Relaxed surfaces of LaLuO2 (R-3m)

Miller indices refer to the conventional cell with roughly a = 3.4 Å, c = 17.9 Å. A slab's termination, or an adsorbate's site, needn't be the most stable one. Unless it was free, the lattice is the bulk crystal's, which may come from another functional.

A (10-14) slab with O added as an adsorbate (6 La, 6 Lu and 13 O atoms), relaxed in RPBE with the first 14 atoms held:
25
Lattice="6.905 0 0 0 7.2975 0 0 0 21.0635" pbc="T T F"
O 0 4.574 6.612
O 3.453 4.574 6.612
La 1.726 2.478 6.757
La 5.179 2.478 6.757
Lu 1.726 6.018 6.842
Lu 5.179 6.018 6.842
O 0 0.278 7.004
O 3.453 0.278 7.004
O 1.726 6.168 9.057
O 5.179 6.168 9.057
Lu 0 0.382 9.282
Lu 3.453 0.382 9.282
La 0 4.031 9.282
La 3.453 4.031 9.282
O 1.716 1.9 9.494
O 5.188 1.9 9.494
O 3.452 0.544 11.518
O 0 0.458 11.598
Lu 1.729 2.042 11.67
Lu 5.176 2.042 11.67
O 3.452 3.408 11.869
O 0 3.482 11.974
La 1.82 5.592 12.126
La 5.089 5.592 12.125
O 3.455 5.76 13.522

A (10-14) slab with O added as an adsorbate (6 La, 6 Lu and 13 O atoms), relaxed in RPBE with the first 14 atoms held:
25
Lattice="6.905 0 0 0 7.2975 0 0 0 21.0635" pbc="T T F"
O 0 4.574 6.612
O 3.453 4.574 6.612
La 1.726 2.478 6.757
La 5.179 2.478 6.757
Lu 1.726 6.018 6.842
Lu 5.179 6.018 6.842
O 0 0.278 7.004
O 3.453 0.278 7.004
O 1.726 6.168 9.057
O 5.179 6.168 9.057
Lu 0 0.382 9.282
Lu 3.453 0.382 9.282
La 0 4.031 9.282
La 3.453 4.031 9.282
O 1.73 1.916 9.557
O 5.178 1.859 9.568
O 3.505 0.281 11.556
O 0.007 0.36 11.563
Lu 5.17 1.825 11.782
Lu 1.699 2.387 11.849
La 5.163 5.37 11.836
O 3.637 3.45 11.884
O 6.698 3.46 11.898
La 1.728 6.727 13.15
O 1.758 1.375 13.711

A (10-14) slab with O added as an adsorbate (6 La, 6 Lu and 13 O atoms), relaxed in RPBE with the first 14 atoms held:
25
Lattice="6.905 0 0 0 7.2975 0 0 0 21.0635" pbc="T T F"
O 0 4.574 6.612
O 3.453 4.574 6.612
La 1.726 2.478 6.757
La 5.179 2.478 6.757
Lu 1.726 6.018 6.842
Lu 5.179 6.018 6.842
O 0 0.278 7.004
O 3.453 0.278 7.004
O 1.726 6.168 9.057
O 5.179 6.168 9.057
Lu 0 0.382 9.282
Lu 3.453 0.382 9.282
La 0 4.031 9.282
La 3.453 4.031 9.282
O 1.736 1.859 9.24
O 5.153 1.922 9.516
O 3.668 0.241 11.571
O 6.69 0.308 11.553
Lu 5.127 1.983 11.734
O 6.713 3.473 11.821
O 3.74 3.703 11.952
La 5.487 5.562 12.22
Lu 1.713 3.89 12.707
La 1.726 0.145 12.841
O 0.641 5.599 13.469

A (10-14) slab with Cl added as an adsorbate (1 Cl, 6 La, 6 Lu and 12 O atoms), relaxed in RPBE with the first 14 atoms held:
25
Lattice="6.905 0 0 0 7.2975 0 0 0 21.0635" pbc="T T F"
O 0 4.574 6.612
O 3.453 4.574 6.612
La 1.726 2.478 6.757
La 5.179 2.478 6.757
Lu 1.726 6.018 6.842
Lu 5.179 6.018 6.842
O 0 0.278 7.004
O 3.453 0.278 7.004
O 1.726 6.168 9.057
O 5.179 6.168 9.057
Lu 0 0.382 9.282
Lu 3.453 0.382 9.282
La 0 4.031 9.282
La 3.453 4.031 9.282
O 5.179 1.917 9.47
O 1.726 1.876 9.561
O 3.556 0.466 11.515
O 6.801 0.466 11.515
Lu 5.179 2.073 11.661
La 5.179 5.636 11.753
Lu 1.726 1.964 11.876
O 0.037 3.479 11.937
O 3.416 3.479 11.937
La 1.726 5.622 11.857
Cl 1.726 0.496 14.129

A (10-14) slab with Cl added as an adsorbate (1 Cl, 6 La, 6 Lu and 12 O atoms), relaxed in RPBE with the first 14 atoms held:
25
Lattice="6.905 0 0 0 7.2975 0 0 0 21.0635" pbc="T T F"
O 0 4.574 6.612
O 3.453 4.574 6.612
La 1.726 2.478 6.757
La 5.179 2.478 6.757
Lu 1.726 6.018 6.842
Lu 5.179 6.018 6.842
O 0 0.278 7.004
O 3.453 0.278 7.004
O 1.726 6.168 9.057
O 5.179 6.168 9.057
Lu 0 0.382 9.282
Lu 3.453 0.382 9.282
La 0 4.031 9.282
La 3.453 4.031 9.282
O 1.733 1.895 9.502
O 5.172 1.896 9.502
O -0.001 0.501 11.543
O 3.452 0.487 11.597
Lu 1.724 2.056 11.688
Lu 5.181 2.056 11.688
O 0 3.46 11.882
O 3.452 3.497 11.948
La 1.699 5.593 11.871
La 5.207 5.594 11.871
Cl 0.001 5.856 14.265

A (10-14) slab (6 La, 6 Lu and 12 O atoms), relaxed in r2SCAN+rVV10:
24
Lattice="3.3852 0 0 0 7.1487 0 0 0 28.3171" pbc="T T F"
O 0 4.475 7.882
La 1.693 2.418 7.999
Lu 1.693 5.897 8.059
O 0 0.269 8.242
O 1.693 6.052 10.24
Lu 0 0.418 10.442
La 0 3.949 10.475
O 1.693 1.864 10.667
O 0 0.494 12.731
Lu 1.693 1.966 12.934
La 1.693 5.553 12.93
O 0 3.447 13.14
O 1.693 2.099 15.178
Lu 0 3.58 15.384
La 0 7.142 15.387
O 1.693 5.052 15.586
O 0 3.681 17.65
La 1.693 1.597 17.842
Lu 1.693 5.128 17.875
O 0 6.643 18.077
O 1.693 5.276 20.075
La 0 3.128 20.318
Lu 0 6.797 20.258
O 1.693 1.071 20.435

A (2 1 -3 10) slab (11 La, 11 Lu and 22 O atoms), relaxed in r2SCAN+rVV10:
44
Lattice="7.1487 0 0 -1.6031 8.8119 0 0 0 25.6246" pbc="T T F"
O 3.692 1.124 8.009
La 5.513 2.493 7.976
Lu 1.968 2.377 8.166
O 0.493 4.073 8.465
O 3.42 3.959 8.769
Lu 1.93 5.562 9.141
La 5.632 5.602 9.078
O 0.513 7.212 9.444
O 3.493 7.117 9.72
Lu 1.998 8.8 9.837
La -1.545 8.775 9.997
O 2.106 1.706 10.268
O 5.111 1.551 10.611
La -0.01 3.247 10.928
Lu 3.658 3.253 10.88
O 2.105 4.935 11.194
O 5.068 4.853 11.581
La -0.002 6.514 11.899
Lu 3.578 6.527 11.876
O 2.095 8.207 12.115
O 5.051 8.067 12.564
La 1.603 0.942 12.812
Lu 5.177 0.942 12.812
O 3.701 2.629 13.061
O 6.657 2.489 13.51
La 1.605 4.182 13.726
Lu 5.174 4.169 13.749
O 3.683 5.843 14.044
O -0.502 5.761 14.431
La 1.613 7.449 14.696
Lu 5.094 7.443 14.744
O 5.244 0.333 15.013
O 1.101 0.178 15.357
La 3.148 1.921 15.628
Lu 6.754 1.896 15.787
O 5.258 3.579 15.905
O 1.09 3.483 16.181
Lu -0.327 5.134 16.484
La 3.12 5.093 16.547
O 5.332 6.737 16.855
O 1.11 6.623 17.16
Lu -0.365 8.319 17.459
O 6.663 0.76 17.616
La 3.239 8.202 17.648

A (10-17) slab (14 La, 14 Lu and 28 O atoms), relaxed in r2SCAN+rVV10:
56
Lattice="6.7705 0 0 -1.6926 9.0895 0 0 0 29.1535" pbc="T T F"
La 5.067 8.419 7.538
O -0.14 7.146 8.622
O 3.521 7.14 8.627
Lu 1.692 5.724 8.77
Lu 5.079 5.452 8.921
O 0.1 4.234 9.066
O 3.286 4.228 9.054
La 5.078 2.216 9.683
La 1.688 2.301 9.651
O 0 0.224 10.44
O 3.389 0.263 10.553
Lu 0.007 7.887 10.71
Lu 3.381 7.876 10.721
O 1.69 6.372 10.837
O 5.082 6.362 10.947
La 0.003 4.406 11.689
La 3.382 4.405 11.686
O 1.701 2.457 12.426
O 5.068 2.46 12.433
Lu 0 1.004 12.595
Lu 3.384 0.987 12.639
O -0.014 8.598 12.854
O 3.4 8.599 12.862
La 1.689 6.627 13.615
La 5.081 6.62 13.618
O -0.002 4.658 14.396
O 3.387 4.65 14.367
Lu 1.692 3.178 14.575
Lu 5.078 3.177 14.578
O 0.002 1.697 14.758
O 3.383 1.705 14.787
La -0.003 8.825 15.536
La 3.389 8.817 15.539
O 1.678 6.846 16.292
O 5.092 6.847 16.3
Lu 3.386 5.368 16.515
Lu 0 5.351 16.558
O 1.702 3.895 16.72
O 5.069 3.898 16.728
La -0.003 1.949 17.464
La 3.389 1.95 17.467
O -0.004 9.083 18.207
O 3.388 9.073 18.317
Lu 1.697 7.569 18.432
Lu 5.071 7.557 18.444
O 3.382 6.092 18.601
O 0 6.131 18.714
La 1.692 4.139 19.471
La 5.083 4.054 19.502
O -0.1 2.121 20.087
O 3.485 2.127 20.099
Lu 1.692 0.903 20.232
Lu 5.079 0.632 20.384
O 1.557 8.304 20.527
O 5.218 8.298 20.531
La 0.011 7.026 21.616

A (20-25) slab (16 La, 16 Lu and 32 O atoms), relaxed in r2SCAN+rVV10:
64
Lattice="3.3852 0 0 0 25.859 0 0 0 26.4972" pbc="T T F"
Lu 0 8.439 7.865
La 1.693 25.107 7.995
O 1.693 9.8 8.341
La 0 11.972 8.504
O 0 1.067 8.561
O 1.693 13.981 8.757
O 0 23.889 8.855
Lu 1.693 2.369 9.243
Lu 0 15.354 9.201
O 0 3.796 9.669
O 1.693 16.788 9.683
La 1.693 5.884 9.788
La 0 18.938 9.857
O 0 8.054 10.026
O 1.693 20.968 10.129
Lu 1.693 9.469 10.538
Lu 0 22.399 10.462
O 0 10.89 10.96
La 1.693 12.972 11.204
O 1.693 23.769 11.179
La 0 25.789 11.183
O 1.693 2.073 11.378
O 0 15.062 11.365
Lu 0 3.515 11.9
Lu 1.693 16.499 11.871
O 1.693 4.921 12.351
O 0 17.871 12.358
La 0 7.03 12.549
La 1.693 19.941 12.562
O 1.693 9.143 12.787
O 0 21.999 12.752
Lu 0 10.603 13.217
Lu 1.693 23.382 13.28
O 1.693 11.986 13.745
O 0 24.843 13.71
La 1.693 1.096 13.948
La 0 14.045 13.935
O 0 3.205 14.146
O 1.693 16.114 14.139
Lu 1.693 4.611 14.598
Lu 0 17.486 14.626
O 0 6.054 15.119
O 1.693 18.924 15.133
La 1.693 8.197 15.315
O 0 10.217 15.318
La 0 21.014 15.293
O 1.693 23.096 15.537
Lu 1.693 11.586 16.035
Lu 0 24.517 15.96
O 0 13.018 16.368
O 1.693 0.072 16.471
La 1.693 15.048 16.64
La 0 2.243 16.709
O 1.693 4.331 16.828
O 0 17.198 16.814
Lu 0 5.758 17.255
Lu 1.693 18.632 17.296
O 1.693 10.096 17.642
O 0 20.004 17.74
O 1.693 7.06 17.936
La 1.693 22.014 17.993
O 0 24.185 18.156
La 0 8.878 18.502
Lu 1.693 25.547 18.632

A (11-26) slab (7 La, 7 Lu and 14 O atoms), relaxed in r2SCAN+rVV10:
28
Lattice="5.8634 0 0 1.9545 6.8764 0 0 0 25.5892" pbc="T T F"
O 4.279 4.805 8.084
La 5.104 2.708 8.238
Lu 5.886 6.169 8.454
O 5.857 0.243 9.069
O 6.874 4.329 9.308
Lu 2.953 5.289 9.724
La 1.927 1.814 9.905
O 4.909 6.299 10.417
O 3.91 3.446 10.739
La 4.892 1.047 11.322
Lu 5.875 4.443 11.303
O 1.975 5.451 11.855
O 0.98 2.655 12.265
La 1.954 0.21 12.795
Lu 2.932 3.648 12.795
O 4.883 4.642 13.324
O 3.888 1.846 13.734
Lu 5.851 2.854 14.287
La 6.835 6.25 14.267
O 1.953 3.85 14.85
O 0.955 0.998 15.173
La 3.936 5.482 15.684
Lu 2.911 2.008 15.865
O 4.852 2.967 16.281
O 3.916 0.177 16.52
Lu 5.841 1.128 17.136
La 6.623 4.588 17.352
O 1.584 2.492 17.506

A (21-37) slab (11 La, 11 Lu and 22 O atoms), relaxed in r2SCAN+rVV10 with the first 16 atoms held:
44
Lattice="7.9097 0 0 -2.8389 7.3827 0 0 0 26.4287" pbc="T T F"
La 4.346 4.776 11.488
O 6.739 0.028 11.889
Lu 6.853 2.278 11.997
O -0.944 4.529 12.104
La -1.39 7.164 12.505
O 1.003 2.416 12.906
Lu 1.116 4.666 13.014
O 1.229 6.917 13.122
La 3.622 2.169 13.523
O 3.176 4.804 13.923
Lu 3.289 7.054 14.031
O 6.241 1.922 14.139
La 5.795 4.557 14.54
O -2.56 7.192 14.941
Lu 0.392 2.059 15.048
O 0.505 4.31 15.156
Lu 3.319 0.204 8.002
O 0.733 5.446 8.048
O 3.471 2.414 8.206
La 2.917 4.836 8.338
O 5.327 0.292 8.886
Lu 5.438 2.518 9.035
O 5.472 4.72 9.138
La 5.046 7.282 9.423
Lu -0.334 4.878 9.841
O -0.415 2.611 9.895
O -0.215 7.16 10.053
La 2.146 2.358 10.459
O 1.733 4.99 10.855
Lu 1.865 7.223 10.969
O 4.795 2.148 11.076
La 0.08 6.937 15.576
O 2.459 2.187 15.976
Lu 2.588 4.458 16.139
O 2.633 6.706 16.221
La 5.097 1.963 16.616
O 4.672 4.639 16.847
O -0.193 1.728 17.129
Lu 4.776 6.84 17.09
La -0.758 4.367 17.53
O -1.13 6.964 17.911
Lu 1.804 1.852 18.053
O 1.687 4.039 18.099
La 1.329 6.41 18.678

A (1 0 -1 10) slab (7 La, 7 Lu and 14 O atoms), relaxed in r2SCAN+rVV10 with the first 12 atoms held:
28
Lattice="3.3852 0 0 0 11.4596 0 0 0 26.8091" pbc="T T F"
O 0 9.308 11.333
O 1.693 3.192 11.963
Lu 0 1.77 12.414
La 1.693 7.5 12.414
O 1.693 0.348 12.864
O 0 5.692 13.494
Lu 1.693 4.27 13.945
La 0 10 13.945
O 0 2.848 14.395
O 1.693 8.192 15.026
La 1.693 1.041 15.476
Lu 0 6.77 15.476
La 0 11.175 7.766
O 1.693 9.616 8.952
La 1.693 2.369 9.236
Lu 0 8.165 9.45
O 1.693 6.853 9.907
O 0 0.681 10.386
La 0 5.077 10.86
Lu 1.693 10.736 10.87
O 1.693 5.29 15.898
O 0 10.705 16.497
La 0 3.474 16.975
Lu 1.693 9.116 17.212
O 0 7.847 17.333
O 1.693 1.807 17.977
Lu 0 0.275 18.395
O 1.693 10.519 18.846

A (2 1 -3 13) slab (24 La, 24 Lu and 48 O atoms), relaxed in r2SCAN+rVV10:
96
Lattice="7.9097 0 0 -3.5633 17.3777 0 0 0 26.0422" pbc="T T F"
La 4.422 14.369 7.673
O 2.199 13.8 7.983
O -1.053 15.075 7.977
Lu -1.01 7.086 8.329
Lu 1.006 15.561 8.317
La 3.532 8.418 8.656
O 3.154 16.445 8.712
O 4.036 0.322 8.797
O 0.997 7.849 8.765
O -1.656 9.07 8.751
La -2.086 17.099 8.751
Lu 6.037 1.102 9.203
Lu 0.314 9.876 9.296
O 0.223 1.92 9.606
La 2.904 2.582 9.572
O 2.436 10.582 9.592
La 5.127 11.227 9.563
O 5.458 3.163 9.687
O -0.225 11.944 9.683
Lu 1.832 12.742 9.812
Lu -0.427 3.988 9.983
O -0.929 6.2 10.321
La 4.339 5.457 10.356
La -1.437 14.201 10.381
O 1.166 14.886 10.396
O 1.69 4.791 10.48
O 3.882 13.501 10.455
Lu 1.132 6.93 10.796
Lu 3.307 15.642 10.777
O 3.156 7.802 11.218
O 6.177 0.418 11.251
La 5.731 8.455 11.287
O 0.465 9.126 11.3
O -2.599 16.512 11.287
La -0.005 17.157 11.323
Lu 0.351 1.241 11.722
Lu 2.539 9.945 11.721
O -0.29 3.385 12.103
O 1.89 12.073 12.113
O 2.393 2.062 12.16
La 5 2.718 12.184
O 4.575 10.744 12.178
La -0.72 11.417 12.195
Lu 1.78 4.182 12.604
Lu 3.93 12.869 12.594
La 6.46 5.635 13.016
O 1.187 6.332 12.978
La 0.725 14.33 13.026
O 3.343 15.002 12.98
O 3.842 4.963 13.062
O -1.912 13.633 13.064
Lu 3.255 7.096 13.448
Lu -2.505 15.783 13.439
La -0.004 8.548 13.847
O 0.446 0.525 13.882
O 5.296 7.892 13.929
O 2.61 9.221 13.864
O -0.435 16.58 13.939
La 2.185 17.247 13.858
Lu 2.488 1.347 14.32
Lu 4.646 10.02 14.321
La 7.19 2.808 14.719
O -1.19 10.839 14.742
O 4.572 2.169 14.791
O 1.875 3.453 14.755
La 1.454 11.51 14.755
O 4.029 12.163 14.824
Lu -1.857 13.034 15.246
Lu 3.878 4.323 15.265
O 6.019 5.079 15.647
O 3.303 6.464 15.587
O -2.414 15.174 15.562
La 0.713 5.763 15.661
O 0.205 13.765 15.721
La 2.846 14.508 15.686
Lu -0.298 15.977 16.059
Lu 5.354 7.223 16.23
O 2.616 0.667 16.436
O -0.499 8.021 16.359
O 4.749 9.382 16.45
O 1.728 16.802 16.355
La 7.844 0.005 16.471
La 2.058 8.738 16.479
Lu -1.038 10.089 16.747
Lu 4.711 1.485 16.839
O 6.713 2.266 17.245
La 1.361 2.866 17.291
O 4.032 3.52 17.33
O 0.932 10.895 17.291
O -1.721 12.116 17.277
La 3.653 11.547 17.386
Lu 6.18 4.404 17.725
Lu 0.286 12.878 17.714
O 0.328 4.89 18.065
O 4.986 6.165 18.059
La 2.763 5.596 18.369

A (21-37) slab (22 La, 22 Lu and 44 O atoms), relaxed in r2SCAN+rVV10:
88
Lattice="7.9097 0 0 -2.232 14.7655 0 0 0 26.8295" pbc="T T F"
La -1.991 14.475 7.752
Lu -0.364 5.81 8.399
O 5.458 6.343 8.423
Lu 2.424 13.267 8.387
O 0.336 13.953 8.351
O 4.502 12.363 8.523
O 1.663 4.904 8.629
La 4.13 4.515 8.754
La -0.853 11.783 8.906
O 6.893 3.955 9.317
O 1.843 11.328 9.293
Lu 1.033 3.001 9.355
Lu 3.926 10.471 9.423
O 3.087 2.221 9.581
O 5.936 9.553 9.554
La 5.703 1.649 9.813
La 0.614 9.024 9.833
O 0.421 0.988 10.221
Lu 5.313 7.556 10.21
Lu 2.523 0.182 10.307
O 3.244 8.48 10.272
O -0.495 6.634 10.438
O 2.339 13.995 10.463
La 2.079 6.134 10.859
La 4.964 13.491 10.864
O 4.696 5.57 11.239
O -0.347 12.945 11.292
Lu 6.761 4.664 11.387
Lu 1.684 12.032 11.394
O 0.938 3.717 11.477
O 3.784 11.131 11.489
La 3.563 3.218 11.901
La -1.508 10.599 11.922
O 6.172 2.689 12.303
O 1.109 10.055 12.29
Lu 0.324 1.756 12.378
Lu 3.171 9.148 12.392
O 2.401 0.86 12.499
O 5.229 8.232 12.469
La 5.018 0.35 12.898
La -0.076 7.719 12.89
O 2.542 7.193 13.291
O 5.41 14.562 13.301
Lu 4.606 6.276 13.389
Lu -0.436 13.663 13.441
O 6.67 5.377 13.528
O 1.628 12.746 13.539
La 1.384 4.824 13.931
La 4.246 12.22 13.94
O 4.002 4.314 14.331
Lu 1 10.791 14.438
O -1.059 11.707 14.36
O 0.23 2.485 14.527
Lu 6.078 3.417 14.452
O 3.061 9.884 14.54
La 2.839 1.956 14.929
La 5.678 9.34 14.907
O 0.386 8.808 15.34
Lu 7.551 0.51 15.443
O 5.464 1.457 15.353
Lu 2.486 7.907 15.436
O 4.517 6.994 15.538
O -0.525 14.369 15.59
La -0.793 6.448 15.966
La 2.091 13.805 15.971
O 1.831 5.944 16.366
O 4.665 13.305 16.391
Lu 3.879 4.992 16.522
O 5.981 4.185 16.608
O 0.926 11.459 16.557
Lu -1.143 12.383 16.62
La 0.699 3.524 17.016
La 3.556 10.915 16.997
O 3.315 2.952 17.249
O 6.144 10.386 17.276
Lu 0.244 9.468 17.406
O 7.419 1.219 17.513
Lu 5.369 2.172 17.475
O 2.328 8.611 17.537
La 5.023 8.156 17.923
La 2.272 0.658 18.076
O 4.739 0.27 18.2
O -0.332 7.576 18.307
Lu 1.747 6.672 18.442
O -1.287 13.595 18.406
Lu 4.534 14.129 18.431
O 3.834 5.986 18.479
La 6.161 5.464 19.078

A (10-11) slab (10 La, 10 Lu and 20 O atoms), relaxed in r2SCAN+rVV10:
40
Lattice="3.3852 0 0 0 12.1292 0 0 0 30.107" pbc="T T F"
La 0 0.275 7.775
O 1.693 2.069 8.544
O 0 8.076 8.935
Lu 1.693 9.339 9.191
Lu 0 3.225 9.353
O 1.693 4.579 10.05
O 0 10.695 10.125
La 1.693 0.478 10.692
La 0 6.566 10.668
O 0 2.509 11.38
O 1.693 8.541 11.374
Lu 0 9.8 12.135
Lu 1.693 3.806 12.174
O 0 5.033 12.959
O 1.693 11.091 12.951
La 0 0.964 13.61
La 1.693 7.007 13.609
O 1.693 2.95 14.263
O 0 9.002 14.285
Lu 0 4.213 15.053
Lu 1.693 10.278 15.053
O 1.693 5.476 15.844
O 0 11.554 15.822
La 1.693 1.419 16.498
La 0 7.463 16.496
O 0 3.394 17.148
O 1.693 9.465 17.156
Lu 1.693 4.621 17.933
Lu 0 10.756 17.972
O 0 5.918 18.727
O 1.693 12.015 18.732
La 0 1.861 19.439
La 1.693 7.948 19.415
O 0 9.86 19.982
O 1.693 3.847 20.057
Lu 0 5.202 20.753
Lu 1.693 11.216 20.916
O 0 0.35 21.172
O 1.693 6.358 21.563
La 0 8.152 22.332

A (0001) slab (6 La, 6 Lu and 12 O atoms), relaxed in r2SCAN+rVV10:
24
Lattice="3.3852 0 0 0 5.8634 0 0 0 33.596" pbc="T T F"
La 0 0.369 7.938
O 1.693 5.006 9.636
O 0 1.863 9.789
Lu 0 3.905 10.666
Lu 1.693 0.99 10.921
O 1.693 3.008 11.914
O 0 5.786 11.971
La 0 1.963 13.806
La 1.693 4.878 13.8
O 1.693 0.976 15.67
O 0 3.91 15.67
Lu 0 0 16.798
Lu 1.693 2.932 16.798
O 0 1.953 17.926
O 1.693 4.887 17.926
La 1.693 0.986 19.796
La 0 3.9 19.79
O 0 0.078 21.625
O 1.693 2.855 21.682
Lu 1.693 4.874 22.675
Lu 0 1.958 22.93
O 0 4 23.807
O 1.693 0.857 23.96
La 0 5.495 25.658

A (20-25) slab (8 La, 8 Lu and 16 O atoms), relaxed in r2SCAN+rVV10 with the first 12 atoms held:
32
Lattice="3.3852 0 0 -1.6926 12.9295 0 0 0 26.2975" pbc="T T F"
Lu 1.693 4.617 11.213
O 0 6.03 11.692
La 1.693 8.127 11.891
O 0 10.223 12.091
Lu 1.693 11.636 12.57
O 1.693 0.119 13.049
La 0 2.216 13.249
O 1.693 4.313 13.448
Lu 0 5.725 13.927
O 1.693 7.138 14.406
La 0 9.235 14.606
O 1.693 11.331 14.805
La 0 0.238 7.7
O 1.693 2.159 8.106
Lu 0 3.52 8.552
O 1.693 4.956 9.015
La 0 7.087 9.204
O 1.693 9.088 9.512
Lu 0 10.504 9.804
O 1.693 11.959 10.369
La 1.693 1.075 10.514
O 0 3.203 10.699
Lu 0 12.724 15.288
O 0 1.228 15.787
La 1.693 3.354 16.03
O 0 5.451 16.177
Lu 1.693 6.933 16.569
O 0 8.248 17.093
La 1.693 10.261 17.321
O 0 12.314 17.449
Lu 0 0.902 17.953
O 1.693 2.166 18.09

A (0001) slab (3 La, 3 Lu and 6 O atoms), relaxed in r2SCAN+rVV10 with the first 4 atoms held:
12
Lattice="3.3852 0 0 -1.6926 2.9317 0 0 0 31.7302" pbc="T T F"
O 0 1.954 13.805
Lu 1.693 0.977 14.932
O 0 0 16.059
La 0 1.954 17.925
O 0 0 8.081
Lu 0 1.954 8.841
O 1.693 0.977 10.302
La 0 0 11.955
O 1.693 0.977 19.792
Lu 0 0 20.912
O 0 1.954 22.05
La 1.693 0.977 23.866

A (1 0 -1 13) slab (9 La, 9 Lu and 18 O atoms), relaxed in r2SCAN+rVV10 with the first 13 atoms held:
36
Lattice="3.3852 0 0 -1.6926 14.0434 0 0 0 28.1131" pbc="T T F"
Lu 0 8.348 12.171
La 1.693 2.652 12.796
O 1.693 6.983 12.774
O 0 12.364 12.818
Lu 1.693 11 13.421
La 0 5.304 14.046
O 0 9.636 14.024
O 0 0.973 14.068
Lu 0 13.652 14.67
O 1.693 3.625 15.317
La 1.693 7.956 15.295
O 1.693 12.288 15.273
Lu 0 2.261 15.92
O 0 1.56 8.041
Lu 1.693 0.415 8.608
O 1.693 4.34 9.193
O 1.693 12.973 9.199
Lu 0 3.136 9.516
O 1.693 1.622 10.397
La 0 11.444 10.351
O 0 7.064 10.472
Lu 1.693 5.8 10.74
O 0 4.293 11.615
O 1.693 9.774 11.591
La 1.693 14.027 11.611
O 1.693 0.907 16.546
O 0 6.324 16.581
La 0 10.543 16.565
Lu 1.693 4.935 17.164
O 1.693 8.867 17.709
O 0 3.594 17.819
La 1.693 13.325 17.799
Lu 0 7.632 18.332
O 1.693 6.239 18.974
La 1.693 2.005 19.098
La 0 4.81 20.317

A (12-32) slab (10 La, 10 Lu and 20 O atoms), relaxed in r2SCAN+rVV10 with the first 16 atoms held:
40
Lattice="7.1487 0 0 -2.3395 7.5558 0 0 0 26.1327" pbc="T T F"
O 3.7 1.437 11.119
O -0.494 1.831 11.21
Lu -0.368 4.026 11.714
La 3.206 4.026 11.714
O -0.243 6.221 12.219
O 2.713 6.615 12.309
La 1.603 1.255 12.814
Lu 5.177 1.255 12.814
O 5.303 3.45 13.319
O 1.11 3.844 13.409
Lu 1.235 6.039 13.914
La 4.809 6.039 13.914
O 3.7 0.679 14.418
O 6.655 1.072 14.509
Lu -0.368 3.268 15.014
La 3.206 3.268 15.014
La 3.054 5.231 8.113
O -0.371 2.724 8.27
Lu -0.446 4.867 8.484
O 3.339 3 8.592
O -0.403 6.982 9.195
O 2.831 7.381 9.167
La 1.493 1.87 9.277
Lu 5.114 2.061 9.412
O 5.34 4.275 10.145
O 1.145 4.628 10.092
Lu 1.238 6.83 10.59
La 4.773 6.759 10.694
O -0.212 5.456 15.538
O 2.734 5.833 15.585
La 1.618 0.484 16.08
Lu 5.191 0.46 16.105
O 5.275 2.659 16.623
O 1.086 3.045 16.647
Lu 1.283 5.303 17.24
La 4.835 5.408 17.358
O 1.279 7.487 17.531
O 6.768 0.327 17.599
Lu -0.302 2.358 18.209
La 3.321 2.132 18.452

A (10-17) slab (7 La, 7 Lu and 14 O atoms), relaxed in r2SCAN+rVV10 with the first 10 atoms held:
28
Lattice="3.3852 0 0 -1.6926 9.0895 0 0 0 28.3928" pbc="T T F"
Lu 1.693 5.648 11.886
O 0 4.17 12.09
La 1.693 2.206 12.851
O 0 0.242 13.612
Lu 0 7.854 13.816
O 1.693 6.377 14.021
La 0 4.413 14.781
O 1.693 2.449 15.542
Lu 0 0.971 15.747
O 0 8.583 15.951
O 0 2.553 7.942
Lu 1.693 1.242 8.156
O 1.693 8.802 8.304
La 0 6.991 9.003
Lu 0 3.515 9.839
O 1.693 4.982 9.753
O 1.693 1.993 10.201
La 0 0.005 10.952
O 0 7.127 11.673
La 1.693 6.627 16.684
O 0 4.658 17.476
Lu 1.693 3.138 17.702
O 0 1.684 17.942
La 0 8.765 18.699
O 1.693 6.793 19.257
Lu 0 5.432 19.521
O 1.693 3.922 19.769
La 0 2.163 20.676
